Orthorhombic CaLi4P2 from first principles

CaLi4P2 was built from CaAg4P2 (Cmmm; itself a constructed crystal) by replacing Ag by Li.

Method
Structure relaxed by r2SCAN in the program VASP. Relaxed separately: PBEsol (VASP) and the machine-learned potential PET-MAD-S 1.6.

Computing times, on virtual CPUs of a shared Intel Xeon server
Method | k-points | One run
r2SCAN (VASP) | 12×12×11 | not given
PBEsol (VASP) | 12×12×11 | not given
MS2 (GPAW) | 12×12×11 | 13 min on 8 CPUs
MS-PBEl (VASP) | 12×12×11 | not given
PET-MAD-S 1.6 | n/a | under 1 s on 1 CPU
One run is the wall time to compute the 7-atom cell from scratch, at fixed geometry with those k-points, plus any analysis of its bands, orbitals and charges, which differs between methods.

The formation energy's elemental references include orthorhombic P. Optical values are for the mean permittivity over polarisations, from direct transitions, broadened by 0.1 eV or more, and lack excitons, local fields and phonons. They have a k-mesh of their own (18×18×18), which can leave them a few per cent off. Free electrons have Gaussian fillings of 0.2 eV here, and an assumed damping of 0.1 eV. In tests on known metals, the reflectance of orange or red light was typically 5 points off, but up to 30 in coloured ones such as copper and gold. In tests on known crystals, the index and extinction at 193 nm were typically 0.1 off, and at times 0.6.

Structure
{"space_group": "Cmmm (No. 65)", "abc_angstrom": [4.055, 15.289, 4.059], "angles": [90, 90, 90], "sites": [["P", "4j", 0, 0.4245, 0.5], ["Ca", "2a", 0, 0, 0], ["Li", "4i", 0, 0.334, 0], ["Li", "4j", 0, 0.1679, 0.5]]}

Properties
Property | r2SCAN | PBEsol | PET-MAD-S 1.6
Formation energy (eV/atom) | −0.693 | −0.623 | −0.701
Volume per atom (Å³) | 17.97 | 17.50 | 18.34
Reflectance at 589 nm (%) | 32.2 | 32.0 | n/a
Refractive index at 589 nm | 2.25 | 2.25 | n/a
Extinction coefficient at 193 nm | 1.61 | 1.63 | n/a
Bulk modulus (GPa) | n/a | n/a | 34

It has no band gap in r2SCAN.

Stability
At 0 K, PET-MAD-S 1.6 finds no imaginary vibration in a supercell of 14 atoms.